Relaxed point defects in ZrN2Zn (P3m1)

Each is one defect in a periodic cell, named by the atoms that it adds and removes. Nearby atoms may have rearranged, and its site needn't be the most stable one. Unless it was free, the lattice is the bulk crystal's, which may come from another functional.

N in place of one Zr atom (N37Zn18Zr17, charge +1), loosely relaxed in r2SCAN:
72
Lattice="9.8368 0 0 4.9184 8.5189 0 0 0 10.5486" pbc="T T T"
Zr 3.273 0.065 0.061
Zr 6.588 0.051 0.06
Zr 1.693 2.796 0.057
Zr 8.177 2.787 0.067
Zr 3.344 5.684 0.066
Zr 6.5 5.69 0.067
Zr 4.937 2.842 0.258
Zr 9.845 5.681 0.28
N 0.003 0 1.109
N 9.835 1.377 1.138
N 3.264 1.882 1.148
N 8.154 4.705 1.12
N 11.516 4.706 1.125
N 9.834 7.613 1.127
N 6.112 7.825 1.129
N 13.569 7.83 1.128
N 6.584 1.871 1.152
N 4.915 4.759 1.15
Zn 3.273 1.883 3.084
Zn 6.573 1.88 3.088
Zn 9.841 1.882 3.12
Zn 4.921 4.743 3.087
Zn 8.152 4.696 3.055
Zn 11.527 4.698 3.058
Zn 6.553 7.574 3.118
Zn 9.841 7.62 3.058
Zn 13.126 7.574 3.12
N 9.832 3.751 4.043
N 8.175 6.624 4.04
N 11.491 6.626 4.04
N 1.632 0.935 4.076
N 4.915 0.932 4.083
N 8.199 0.933 4.079
N 3.272 3.777 4.08
N 6.556 3.777 4.077
N 4.914 6.624 4.077
Zr 4.938 2.856 5.386
Zr 9.858 5.695 5.384
Zr 0.02 0.015 5.482
Zr 3.296 0.012 5.458
Zr 6.58 0.014 5.462
Zr 1.657 2.856 5.462
Zr 8.223 2.854 5.464
Zr 3.295 5.696 5.462
Zr 6.583 5.698 5.463
N 3.296 1.9 6.388
N 6.551 1.901 6.389
N 9.842 1.896 6.444
N 4.925 4.724 6.389
N 8.222 4.744 6.425
N 11.463 4.745 6.424
N 6.564 7.572 6.443
N 9.841 7.552 6.421
N 13.122 7.572 6.445
Zn 3.319 1.909 8.304
Zn 6.521 1.921 8.306
Zn 4.926 4.678 8.307
Zn 9.843 1.727 8.41
Zn 8.237 4.751 8.368
Zn 11.436 4.759 8.364
Zn 9.84 7.516 8.361
Zn 6.421 7.657 8.408
Zn 13.271 7.657 8.408
N 1.764 1.015 9.272
N 8.07 1.016 9.278
N 4.919 6.473 9.277
N 4.921 0.937 9.392
N 9.837 3.747 9.406
N 3.276 3.787 9.398
N 6.558 3.781 9.396
N 8.171 6.637 9.411
N 11.493 6.633 9.414

N in place of one Zr atom (N37Zn18Zr17, charge -1), loosely relaxed in r2SCAN:
72
Lattice="9.8368 0 0 4.9184 8.5189 0 0 0 10.5486" pbc="T T T"
Zr 3.214 0.007 0.16
Zr 6.624 0.002 0.158
Zr 4.933 2.842 0.215
Zr 6.507 5.815 0.208
Zr 13.172 5.818 0.204
Zr 9.842 5.678 0.269
N 9.831 0.566 0.71
N 3.231 1.94 1.12
N 6.607 1.933 1.125
N 8.189 4.674 1.122
N 11.478 4.668 1.123
N 9.832 7.59 1.135
N 4.912 4.734 1.165
N 9.836 1.556 1.315
N 6.72 7.529 1.254
N 12.946 7.524 1.252
Zn 8.165 4.71 3.048
Zn 11.507 4.717 3.049
Zn 3.266 1.894 3.053
Zn 6.571 1.892 3.057
Zn 4.918 4.74 3.086
Zn 6.547 7.562 3.126
Zn 9.836 7.572 3.054
Zn 13.126 7.561 3.124
Zn 9.834 1.899 3.31
N 1.629 0.941 4.097
N 4.909 0.925 4.06
N 8.194 0.94 4.094
N 3.263 3.778 4.084
N 6.56 3.778 4.083
N 9.828 3.769 4.082
N 4.909 6.615 4.126
N 8.196 6.604 4.121
N 11.462 6.608 4.118
Zr 3.298 0.007 5.442
Zr 6.575 0.005 5.443
Zr 4.934 2.859 5.39
Zr 9.855 5.705 5.42
Zr 1.669 2.865 5.497
Zr 8.2 2.862 5.505
Zr 3.293 5.698 5.472
Zr 6.573 5.703 5.469
Zr 4.938 8.506 5.52
N 3.299 1.893 6.381
N 6.541 1.892 6.381
N 9.84 1.893 6.44
N 4.917 4.71 6.406
N 8.2 4.736 6.432
N 11.472 4.736 6.432
N 9.837 7.572 6.428
N 6.566 7.572 6.464
N 13.111 7.573 6.463
Zn 3.358 1.821 8.3
Zn 6.471 1.822 8.299
Zn 4.916 4.728 8.348
Zn 9.839 1.726 8.406
Zn 8.21 4.863 8.352
Zn 11.46 4.864 8.352
Zn 9.834 7.575 8.388
Zn 6.411 7.655 8.457
Zn 13.264 7.657 8.455
N 1.734 1.021 9.269
N 4.914 0.962 9.34
N 8.09 1.02 9.262
N 3.283 3.771 9.319
N 6.547 3.763 9.311
N 4.914 6.493 9.315
N 9.831 3.774 9.353
N 8.177 6.639 9.371
N 11.48 6.64 9.371
Zr 1.784 2.912 10.433
Zr 8.055 2.911 10.426

N in place of one Zr atom (N37Zn18Zr17, charge -3), loosely relaxed in r2SCAN:
72
Lattice="9.8368 0 0 4.9184 8.5189 0 0 0 10.5486" pbc="T T T"
Zr 8.093 8.456 0.145
Zr 4.912 2.77 0.157
Zr 9.815 5.626 0.238
Zr 3.291 5.7 0.176
Zr 6.505 5.718 0.167
Zr 11.534 8.435 0.172
N 3.235 1.86 1.119
N 6.569 1.857 1.123
N 8.193 4.61 1.129
N 11.408 4.587 1.134
N 4.901 4.67 1.146
N 9.785 7.529 1.117
N 9.744 0.48 1.201
N 9.845 1.749 1.242
N 6.756 7.387 1.239
N 12.708 7.276 1.314
Zn 13.732 7.93 2.761
Zn 3.288 1.933 3.043
Zn 6.61 1.92 3.046
Zn 11.526 4.85 3.038
Zn 9.9 7.559 3.035
Zn 4.947 4.78 3.06
Zn 8.176 4.782 3.051
Zn 6.636 7.657 3.095
Zn 9.904 2.108 3.168
N 4.927 0.949 4.045
N 1.652 0.996 4.098
N 8.246 1.004 4.077
N 3.277 3.815 4.059
N 6.57 3.803 4.07
N 8.206 6.638 4.131
N 4.952 6.666 4.079
N 9.834 3.852 4.15
N 11.407 6.603 4.176
Zr 3.323 0.036 5.447
Zr 6.593 0.006 5.364
Zr 4.958 2.891 5.398
Zr 13.125 5.751 5.387
Zr 0.029 0.05 5.472
Zr 1.678 2.892 5.481
Zr 8.217 2.876 5.491
Zr 6.576 5.738 5.462
Zr 9.865 5.719 5.482
N 3.318 1.93 6.378
N 6.554 1.905 6.366
N 4.916 4.751 6.376
N 8.174 4.753 6.441
N 11.514 4.762 6.436
N 9.857 7.622 6.432
N 13.131 7.604 6.424
N 9.856 1.919 6.456
N 6.571 7.606 6.451
Zn 3.308 1.808 8.31
Zn 6.493 1.79 8.303
Zn 4.886 4.658 8.323
Zn 9.823 1.65 8.435
Zn 8.181 4.74 8.375
Zn 11.449 4.745 8.37
Zn 9.825 7.549 8.385
Zn 13.249 7.601 8.445
Zn 6.377 7.6 8.454
N 4.897 0.917 9.319
N 1.717 0.955 9.261
N 8.076 0.953 9.266
N 3.247 3.702 9.317
N 6.544 3.69 9.328
N 9.81 3.742 9.316
N 4.887 6.428 9.297
N 8.157 6.58 9.337
N 11.456 6.578 9.343
Zr 1.683 2.801 10.537
Zr 8.136 2.785 10.523

N in place of one Zr atom (N37Zn18Zr17, charge -5), loosely relaxed in r2SCAN:
72
Lattice="9.8368 0 0 4.9184 8.5189 0 0 0 10.5486" pbc="T T T"
Zr 8.302 2.715 0.143
Zr 11.394 2.702 0.137
Zr 4.935 2.817 0.092
Zr 8.097 8.498 0.14
Zr 11.598 8.479 0.146
Zr 9.854 5.64 0.24
Zr 13.149 5.748 0.161
Zr 6.538 5.759 0.172
N 9.834 1.384 0.576
N 3.279 1.868 1.134
N 6.557 1.861 1.132
N 4.914 4.696 1.137
N 11.506 4.746 1.13
N 8.158 4.753 1.124
N 9.836 7.578 1.099
N 6.759 7.439 1.24
N 12.927 7.429 1.238
N 9.85 2.484 1.548
Zn 3.258 1.893 3.038
Zn 6.579 1.891 3.039
Zn 4.919 4.74 3.039
Zn 8.199 4.733 3.031
Zn 11.472 4.739 3.034
Zn 9.834 7.543 3.012
Zn 6.497 7.602 3.074
Zn 13.171 7.599 3.073
Zn 9.832 1.879 3.293
N 1.628 0.921 4.133
N 4.909 0.908 4.057
N 8.192 0.924 4.128
N 3.248 3.777 4.071
N 6.569 3.775 4.068
N 4.911 6.613 4.101
N 8.205 6.599 4.134
N 11.449 6.601 4.132
N 9.823 3.815 4.21
Zr 4.932 2.853 5.379
Zr 6.582 5.698 5.448
Zr 13.118 5.698 5.45
Zr 8.215 8.517 5.44
Zr 11.486 8.514 5.444
Zr 8.221 2.861 5.517
Zr 11.486 2.861 5.505
Zr 9.847 5.683 5.495
Zr 4.932 8.517 5.525
N 3.31 1.896 6.353
N 6.526 1.895 6.351
N 4.916 4.711 6.366
N 6.563 7.553 6.431
N 9.836 7.589 6.442
N 13.108 7.556 6.433
N 9.838 1.877 6.47
N 8.173 4.731 6.463
N 11.495 4.732 6.456
Zn 3.343 1.888 8.31
Zn 6.496 1.883 8.308
Zn 4.916 4.679 8.334
Zn 8.166 4.693 8.437
Zn 11.49 4.694 8.429
Zn 9.833 7.567 8.419
Zn 9.839 1.587 8.528
Zn 6.427 7.603 8.451
Zn 13.248 7.606 8.451
N 1.822 0.954 9.146
N 8.011 0.953 9.153
N 4.911 6.468 9.238
N 4.917 0.94 9.316
N 3.289 3.737 9.307
N 6.524 3.726 9.293
N 9.827 3.798 9.34
N 8.168 6.599 9.324
N 11.475 6.597 9.319

N in place of one Zr atom (N37Zn18Zr17, charge -2, atomic moments summing to 0.7 μB), loosely relaxed in r2SCAN:
72
Lattice="9.8368 0 0 4.9184 8.5189 0 0 0 10.5486" pbc="T T T"
Zr 8.128 8.494 0.148
Zr 11.557 8.487 0.149
Zr 4.931 2.81 0.177
Zr 6.539 5.769 0.186
Zr 13.163 5.768 0.178
Zr 9.848 5.667 0.253
N 3.243 1.902 1.113
N 6.602 1.9 1.112
N 8.217 4.63 1.112
N 11.459 4.63 1.115
N 4.922 4.704 1.143
N 9.836 7.57 1.121
N 9.831 0.571 1.173
N 9.847 1.772 1.255
N 6.825 7.423 1.26
N 12.843 7.409 1.265
Zn 3.262 1.891 3.039
Zn 6.578 1.893 3.039
Zn 8.17 4.735 3.034
Zn 11.51 4.742 3.036
Zn 9.84 7.574 3.038
Zn 4.921 4.741 3.063
Zn 6.515 7.593 3.101
Zn 13.169 7.596 3.102
Zn 9.838 1.968 3.246
N 1.629 0.949 4.093
N 4.912 0.929 4.055
N 8.198 0.953 4.087
N 3.266 3.782 4.066
N 6.561 3.78 4.067
N 9.829 3.803 4.107
N 4.915 6.624 4.105
N 8.201 6.606 4.117
N 11.462 6.61 4.123
Zr 3.303 0.001 5.429
Zr 6.58 0.008 5.434
Zr 4.936 2.864 5.38
Zr 9.852 5.704 5.421
Zr 0.021 0.019 5.488
Zr 1.671 2.867 5.476
Zr 8.205 2.863 5.485
Zr 3.299 5.707 5.456
Zr 6.585 5.713 5.451
N 3.302 1.894 6.372
N 6.541 1.898 6.373
N 9.842 1.904 6.438
N 4.926 4.718 6.386
N 8.193 4.737 6.422
N 11.485 4.741 6.417
N 6.562 7.578 6.446
N 9.844 7.581 6.421
N 13.118 7.576 6.446
Zn 3.338 1.805 8.302
Zn 6.503 1.809 8.302
Zn 4.929 4.686 8.331
Zn 8.222 4.809 8.349
Zn 11.462 4.814 8.346
Zn 9.849 1.682 8.41
Zn 6.408 7.627 8.45
Zn 9.837 7.568 8.382
Zn 13.276 7.63 8.449
N 4.92 0.947 9.32
N 1.73 0.984 9.262
N 8.107 0.984 9.26
N 3.279 3.737 9.297
N 6.564 3.728 9.304
N 9.838 3.772 9.312
N 4.919 6.457 9.295
N 8.184 6.612 9.342
N 11.48 6.611 9.344
Zr 1.751 2.865 10.459
Zr 8.115 2.857 10.452

N in place of one Zr atom (N37Zn18Zr17, charge -4, atomic moments summing to 0.7 μB), loosely relaxed in r2SCAN:
72
Lattice="9.8368 0 0 4.9184 8.5189 0 0 0 10.5486" pbc="T T T"
Zr 4.983 2.842 0.079
Zr 8.295 2.762 0.094
Zr 3.202 0.015 0.17
Zr 6.674 -0.001 0.197
Zr 9.874 5.68 0.186
Zr 3.36 5.771 0.155
Zr 6.571 5.765 0.158
N 10.13 1.941 0.964
N 3.329 1.914 1.087
N 6.462 1.878 1.136
N 4.951 4.732 1.128
N 8.249 4.68 1.113
N 11.495 4.697 1.089
N 9.846 7.575 1.108
N 12.918 7.412 1.247
N 6.749 7.468 1.215
N 9.097 1.539 1.63
Zn 6.562 1.835 3.039
Zn 3.264 1.87 2.994
Zn 4.918 4.713 3.033
Zn 8.186 4.672 3.029
Zn 11.482 4.71 3.005
Zn 9.842 7.531 3.025
Zn 6.485 7.57 3.063
Zn 13.149 7.596 3.089
Zn 9.824 1.807 3.344
N 3.255 3.752 4.049
N 1.63 0.9 4.106
N 4.901 0.886 4.065
N 6.557 3.735 4.059
N 9.819 3.734 4.104
N 4.898 6.607 4.103
N 8.187 6.57 4.105
N 11.446 6.575 4.116
N 8.138 0.869 4.237
Zr 4.925 2.823 5.368
Zr 3.281 5.662 5.427
Zr 6.573 5.667 5.436
Zr 9.839 5.664 5.432
Zr 8.209 8.496 5.421
Zr 1.653 2.828 5.468
Zr 8.185 2.814 5.505
Zr 11.482 8.49 5.486
Zr 4.907 8.474 5.551
N 3.294 1.868 6.351
N 6.512 1.872 6.398
N 9.839 1.865 6.45
N 4.912 4.683 6.354
N 8.177 4.706 6.414
N 11.479 4.702 6.397
N 6.562 7.527 6.437
N 9.802 7.523 6.428
N 13.102 7.51 6.475
Zn 3.394 1.85 8.293
Zn 6.561 1.881 8.346
Zn 4.96 4.694 8.314
Zn 11.521 4.797 8.34
Zn 9.87 1.689 8.447
Zn 8.212 4.736 8.378
Zn 9.853 7.587 8.396
Zn 6.459 7.627 8.451
Zn 13.28 7.634 8.475
N 1.802 0.991 9.186
N 3.33 3.776 9.235
N 9.87 3.835 9.245
N 4.955 0.947 9.287
N 8.128 0.991 9.262
N 6.59 3.75 9.293
N 4.955 6.48 9.263
N 8.196 6.621 9.324
N 11.512 6.634 9.322
Zr 1.716 2.859 10.463

Zn in place of one N atom (N35Zn19Zr18, charge +1), loosely relaxed in r2SCAN:
72
Lattice="9.8368 0 0 4.9184 8.5189 0 0 0 10.5486" pbc="T T T"
Zr 11.467 2.872 0.102
Zr 8.217 8.498 0.108
Zr 14.733 8.512 0.109
Zr 6.566 -0.001 0.196
Zr 8.198 2.839 0.247
Zr 4.932 2.852 0.182
Zr 9.835 5.685 0.205
Zr 13.115 5.686 0.208
Zr 6.554 5.689 0.255
N 3.205 1.849 1.23
N 6.53 1.881 1.178
N 9.876 1.861 1.219
N 4.893 4.714 1.183
N 8.197 4.73 1.185
N 11.466 4.716 1.158
N 6.547 7.619 1.217
N 9.82 7.576 1.156
N 13.111 7.57 1.154
Zn 1.655 0.963 2.527
Zn 6.561 1.897 3.121
Zn 3.685 2.138 3.086
Zn 4.939 4.728 3.123
Zn 8.141 4.691 3.127
Zn 11.475 4.744 3.094
Zn 13.077 7.542 3.082
Zn 9.842 7.557 3.092
Zn 9.563 2.115 3.177
Zn 6.606 7.243 3.193
N 4.918 0.933 4.102
N 8.126 0.946 4.074
N 3.272 3.799 4.114
N 9.762 3.864 4.137
N 4.878 6.545 4.084
N 8.231 6.504 4.127
N 11.472 6.623 4.104
N 6.523 3.758 4.163
Zr 0.043 0.023 5.298
Zr 9.838 5.692 5.446
Zr 8.268 8.471 5.443
Zr 6.606 0.011 5.469
Zr 11.469 2.948 5.461
Zr 3.315 5.727 5.467
Zr 4.934 2.855 5.555
Zr 8.2 2.863 5.562
Zr 6.575 5.679 5.567
N 3.217 1.859 6.366
N 9.867 1.873 6.394
N 6.556 7.605 6.407
N 9.853 7.59 6.444
N 13.175 7.616 6.412
N 6.549 1.887 6.492
N 4.906 4.732 6.497
N 8.194 4.732 6.511
N 11.491 4.748 6.451
Zn 3.248 1.867 8.309
Zn 9.823 1.882 8.327
Zn 6.55 7.556 8.338
Zn 13.11 7.555 8.345
Zn 6.558 1.88 8.418
Zn 4.912 4.733 8.423
Zn 8.187 4.72 8.437
Zn 11.474 4.75 8.372
Zn 9.852 7.552 8.368
N 1.617 0.933 9.354
N 4.884 0.943 9.379
N 8.189 0.939 9.389
N 3.263 3.757 9.377
N 6.536 3.77 9.437
N 9.822 3.767 9.395
N 4.912 6.617 9.396
N 8.173 6.614 9.398
N 11.47 6.619 9.368

Zn in place of one N atom (N35Zn19Zr18, charge +3), loosely relaxed in r2SCAN:
72
Lattice="9.8368 0 0 4.9184 8.5189 0 0 0 10.5486" pbc="T T T"
Zr 14.729 8.511 0.049
Zr 11.49 2.887 0.059
Zr 8.24 8.513 0.056
Zr 6.57 0.008 0.199
Zr 4.939 2.858 0.191
Zr 8.203 2.853 0.186
Zr 3.289 5.694 0.201
Zr 6.567 5.688 0.185
Zr 9.849 5.694 0.2
N 11.474 4.717 1.135
N 9.82 7.583 1.136
N 13.13 7.582 1.136
N 3.221 1.86 1.199
N 6.557 1.894 1.167
N 9.892 1.859 1.202
N 4.921 4.735 1.168
N 8.191 4.732 1.169
N 6.556 7.639 1.199
Zn 1.637 0.943 2.335
Zn 6.553 1.918 3.103
Zn 3.629 2.092 3.09
Zn 9.466 2.092 3.084
Zn 4.943 4.71 3.104
Zn 8.161 4.707 3.103
Zn 11.482 4.739 3.059
Zn 6.551 7.141 3.077
Zn 9.85 7.573 3.059
Zn 13.109 7.567 3.06
N 4.936 0.938 4.094
N 8.165 0.938 4.096
N 3.28 3.805 4.097
N 6.549 3.778 4.143
N 9.825 3.803 4.116
N 4.901 6.601 4.101
N 8.205 6.604 4.117
N 11.469 6.619 4.09
Zr 6.56 0.013 5.422
Zr 3.289 5.681 5.421
Zr 9.836 5.682 5.406
Zr 4.941 2.857 5.541
Zr 8.193 2.858 5.546
Zr 11.482 2.942 5.471
Zr 6.567 5.672 5.544
Zr 8.287 8.478 5.47
Zr 14.684 8.479 5.467
N 3.24 1.871 6.368
N 9.876 1.869 6.367
N 11.481 4.731 6.431
N 6.557 7.62 6.366
N 9.835 7.581 6.43
N 13.127 7.582 6.425
N 6.557 1.874 6.468
N 4.901 4.743 6.468
N 8.214 4.744 6.468
Zn 3.277 1.891 8.31
Zn 9.839 1.891 8.31
Zn 6.557 7.575 8.31
Zn 6.555 1.879 8.398
Zn 4.908 4.732 8.399
Zn 8.204 4.733 8.4
Zn 11.475 4.767 8.366
Zn 13.076 7.544 8.362
Zn 9.864 7.55 8.366
N 1.631 0.94 9.324
N 4.905 0.949 9.362
N 8.197 0.946 9.361
N 3.276 3.768 9.362
N 6.552 3.78 9.419
N 9.825 3.766 9.363
N 4.917 6.623 9.362
N 8.178 6.624 9.361
N 11.468 6.618 9.357

Zn in place of one N atom (N35Zn19Zr18, charge +5), loosely relaxed in r2SCAN:
72
Lattice="9.8368 0 0 4.9184 8.5189 0 0 0 10.5486" pbc="T T T"
Zr 11.489 2.924 0
Zr 6.566 -0.001 0.233
Zr 4.953 2.863 0.175
Zr 8.191 2.854 0.17
Zr 6.561 5.668 0.166
Zr 9.844 5.691 0.231
Zr 13.118 5.693 0.231
N 11.474 4.709 1.142
N 9.812 7.587 1.143
N 13.136 7.587 1.142
N 3.211 1.857 1.219
N 6.553 1.905 1.176
N 9.891 1.857 1.214
N 4.924 4.729 1.177
N 8.182 4.727 1.178
N 6.553 7.647 1.221
Zn 1.632 0.946 2.027
Zn 3.736 2.155 3.037
Zn 9.378 2.152 3.036
Zn 6.549 7.034 3.033
Zn 6.559 1.925 3.107
Zn 4.958 4.702 3.109
Zn 8.15 4.698 3.107
Zn 11.482 4.732 3.064
Zn 9.836 7.571 3.063
Zn 13.117 7.566 3.063
N 4.908 0.929 4.109
N 8.2 0.931 4.11
N 3.262 3.778 4.114
N 9.842 3.774 4.123
N 4.905 6.622 4.109
N 8.193 6.624 4.118
N 11.467 6.618 4.094
N 6.55 3.772 4.153
Zr 6.567 0.018 5.401
Zr 3.303 5.682 5.405
Zr 9.838 5.683 5.389
Zr 11.488 2.977 5.538
Zr 8.327 8.464 5.532
Zr 14.653 8.465 5.539
Zr 4.944 2.858 5.568
Zr 8.195 2.861 5.573
Zr 6.572 5.677 5.567
N 3.242 1.868 6.377
N 9.88 1.868 6.378
N 11.475 4.751 6.445
N 6.562 7.627 6.371
N 13.113 7.568 6.446
N 6.561 1.862 6.472
N 4.897 4.747 6.47
N 8.218 4.747 6.47
N 9.85 7.562 6.45
Zn 3.274 1.89 8.312
Zn 9.845 1.893 8.312
Zn 6.562 7.578 8.308
Zn 6.552 1.865 8.398
Zn 4.886 4.74 8.397
Zn 8.214 4.74 8.397
Zn 11.47 4.807 8.37
Zn 9.903 7.536 8.373
Zn 13.043 7.534 8.369
N 1.632 0.941 9.321
N 4.904 0.949 9.363
N 8.196 0.951 9.37
N 3.269 3.776 9.362
N 6.547 3.784 9.426
N 9.824 3.776 9.369
N 4.921 6.625 9.367
N 8.179 6.624 9.37
N 11.47 6.624 9.382
Zr 8.271 8.494 10.547
Zr 14.692 8.488 10.536

Zn in place of one N atom (N35Zn19Zr18, charge -1), loosely relaxed in r2SCAN:
72
Lattice="9.8368 0 0 4.9184 8.5189 0 0 0 10.5486" pbc="T T T"
Zr 0.013 0.018 0.205
Zr 3.302 0.02 0.187
Zr 6.578 0.019 0.174
Zr 1.66 2.862 0.183
Zr 4.936 2.858 0.179
Zr 8.211 2.86 0.179
Zr 3.298 5.696 0.176
Zr 6.571 5.696 0.182
Zr 9.85 5.696 0.18
N 3.306 1.91 1.138
N 6.56 1.891 1.151
N 9.822 1.91 1.154
N 4.917 4.741 1.152
N 8.204 4.74 1.151
N 11.479 4.739 1.156
N 6.561 7.561 1.16
N 9.84 7.577 1.157
N 13.114 7.574 1.163
Zn 6.56 1.897 3.095
Zn 3.56 2.037 3.098
Zn 9.541 2.064 3.108
Zn 4.925 4.71 3.096
Zn 8.15 4.705 3.096
Zn 11.474 4.741 3.094
Zn 6.555 7.214 3.108
Zn 9.844 7.559 3.096
Zn 13.109 7.563 3.105
Zn 1.628 0.931 3.482
N 5.023 0.94 4.109
N 8.091 0.945 4.118
N 6.534 3.767 4.127
N 3.324 3.862 4.105
N 9.745 3.859 4.103
N 4.867 6.518 4.112
N 8.22 6.508 4.102
N 11.462 6.611 4.087
Zr 11.48 2.89 5.382
Zr 8.233 8.5 5.386
Zr 14.718 8.507 5.422
Zr 6.555 0.015 5.464
Zr 4.931 2.851 5.494
Zr 8.198 2.851 5.511
Zr 3.287 5.684 5.457
Zr 6.559 5.683 5.519
Zr 9.832 5.681 5.453
N 3.231 1.865 6.379
N 9.857 1.876 6.406
N 11.469 4.73 6.431
N 6.552 7.598 6.411
N 9.834 7.564 6.431
N 13.096 7.561 6.435
N 6.545 1.901 6.475
N 4.916 4.72 6.475
N 8.182 4.725 6.479
Zn 3.265 1.882 8.322
Zn 9.845 1.885 8.346
Zn 6.557 7.58 8.35
Zn 6.556 1.887 8.391
Zn 4.916 4.729 8.392
Zn 8.2 4.734 8.395
Zn 11.476 4.727 8.356
Zn 9.834 7.57 8.356
Zn 13.119 7.571 8.363
N 1.63 0.941 9.377
N 4.906 0.936 9.364
N 8.194 0.933 9.372
N 3.264 3.779 9.365
N 6.553 3.781 9.376
N 9.837 3.778 9.372
N 4.911 6.626 9.374
N 8.19 6.626 9.372
N 11.47 6.619 9.37

Zn in place of one N atom (N35Zn19Zr18, charge -3), loosely relaxed in r2SCAN:
72
Lattice="9.8368 0 0 4.9184 8.5189 0 0 0 10.5486" pbc="T T T"
Zr 1.654 2.862 0.145
Zr 6.577 5.688 0.143
Zr 0.026 0.018 0.195
Zr 3.301 0.021 0.16
Zr 6.582 0.019 0.166
Zr 4.935 2.86 0.168
Zr 8.21 2.862 0.16
Zr 3.297 5.699 0.164
Zr 9.858 5.698 0.171
N 3.305 1.908 1.092
N 6.564 1.885 1.135
N 9.823 1.919 1.094
N 4.92 4.738 1.135
N 8.208 4.738 1.13
N 6.571 7.535 1.083
N 9.842 7.572 1.15
N 11.481 4.732 1.151
N 13.119 7.568 1.157
Zn 6.545 7.259 3.049
Zn 6.549 1.902 3.087
Zn 3.55 2.038 3.051
Zn 9.549 2.04 3.052
Zn 4.92 4.711 3.085
Zn 8.158 4.701 3.082
Zn 11.472 4.751 3.099
Zn 9.842 7.561 3.099
Zn 13.105 7.559 3.107
Zn 1.63 0.946 3.499
N 5.017 0.939 4.082
N 8.083 0.947 4.083
N 6.538 3.77 4.071
N 3.318 3.873 4.077
N 9.761 3.872 4.072
N 4.865 6.521 4.08
N 8.226 6.515 4.07
N 11.464 6.618 4.084
Zr 0.03 0.031 5.315
Zr 3.247 0.027 5.297
Zr 1.64 2.815 5.293
Zr 6.556 0.012 5.492
Zr 4.912 2.848 5.475
Zr 8.209 2.85 5.471
Zr 6.56 5.707 5.461
Zr 9.842 5.691 5.474
Zr 13.115 5.687 5.49
N 3.305 1.914 6.399
N 9.799 1.912 6.403
N 8.178 4.731 6.446
N 11.474 4.741 6.441
N 6.551 7.541 6.403
N 9.841 7.573 6.436
N 13.096 7.567 6.436
N 6.548 1.91 6.455
N 4.923 4.727 6.453
Zn 3.29 1.888 8.309
Zn 9.835 1.881 8.316
Zn 11.479 4.731 8.342
Zn 6.56 7.566 8.316
Zn 9.839 7.563 8.342
Zn 13.12 7.57 8.346
Zn 6.559 1.884 8.365
Zn 4.917 4.724 8.362
Zn 8.21 4.728 8.359
N 1.634 0.94 9.349
N 6.556 3.776 9.339
N 8.204 6.616 9.348
N 4.921 0.926 9.359
N 8.189 0.925 9.36
N 3.276 3.786 9.355
N 9.842 3.785 9.352
N 4.905 6.619 9.357
N 11.472 6.613 9.391

Zn in place of one N atom (N35Zn19Zr18, charge +2, atomic moments summing to 0.6 μB), relaxed in r2SCAN:
72
Lattice="9.8368 0 0 4.9184 8.5189 0 0 0 10.5486" pbc="T T T"
Zr 11.483 2.884 0.069
Zr 8.236 8.508 0.07
Zr 14.734 8.512 0.061
Zr 6.571 0.005 0.188
Zr 8.203 2.85 0.203
Zr 4.938 2.855 0.18
Zr 3.287 5.692 0.196
Zr 6.565 5.692 0.21
Zr 9.845 5.689 0.194
N 11.474 4.72 1.138
N 9.824 7.581 1.137
N 13.125 7.58 1.131
N 3.217 1.859 1.202
N 6.55 1.89 1.161
N 9.889 1.861 1.197
N 4.912 4.728 1.165
N 8.197 4.733 1.166
N 6.555 7.635 1.199
Zn 1.64 0.95 2.392
Zn 6.556 1.907 3.102
Zn 3.643 2.114 3.084
Zn 9.514 2.104 3.113
Zn 4.939 4.72 3.104
Zn 8.154 4.703 3.105
Zn 11.476 4.739 3.069
Zn 6.576 7.195 3.123
Zn 9.842 7.566 3.067
Zn 13.098 7.558 3.056
N 4.926 0.937 4.089
N 8.15 0.943 4.07
N 3.277 3.805 4.1
N 6.537 3.768 4.142
N 9.792 3.83 4.112
N 4.891 6.575 4.08
N 8.214 6.554 4.108
N 11.47 6.622 4.085
Zr 6.581 0.01 5.434
Zr 3.299 5.702 5.435
Zr 9.834 5.684 5.413
Zr 8.27 8.473 5.447
Zr 14.728 8.501 5.385
Zr 4.936 2.855 5.54
Zr 8.193 2.859 5.542
Zr 11.471 2.941 5.457
Zr 6.569 5.671 5.545
N 3.227 1.864 6.359
N 9.869 1.866 6.369
N 11.487 4.739 6.432
N 6.552 7.61 6.376
N 9.844 7.587 6.425
N 13.153 7.6 6.408
N 6.552 1.879 6.468
N 4.902 4.736 6.474
N 8.201 4.735 6.48
Zn 3.268 1.885 8.302
Zn 9.834 1.889 8.306
Zn 13.097 7.548 8.342
Zn 6.557 7.566 8.311
Zn 6.558 1.879 8.396
Zn 4.912 4.731 8.402
Zn 8.198 4.73 8.409
Zn 11.481 4.762 8.36
Zn 9.865 7.555 8.355
N 1.628 0.939 9.329
N 4.899 0.948 9.361
N 8.196 0.944 9.365
N 3.273 3.766 9.361
N 6.548 3.777 9.422
N 9.828 3.769 9.368
N 4.919 6.622 9.369
N 8.18 6.623 9.37
N 11.473 6.621 9.353
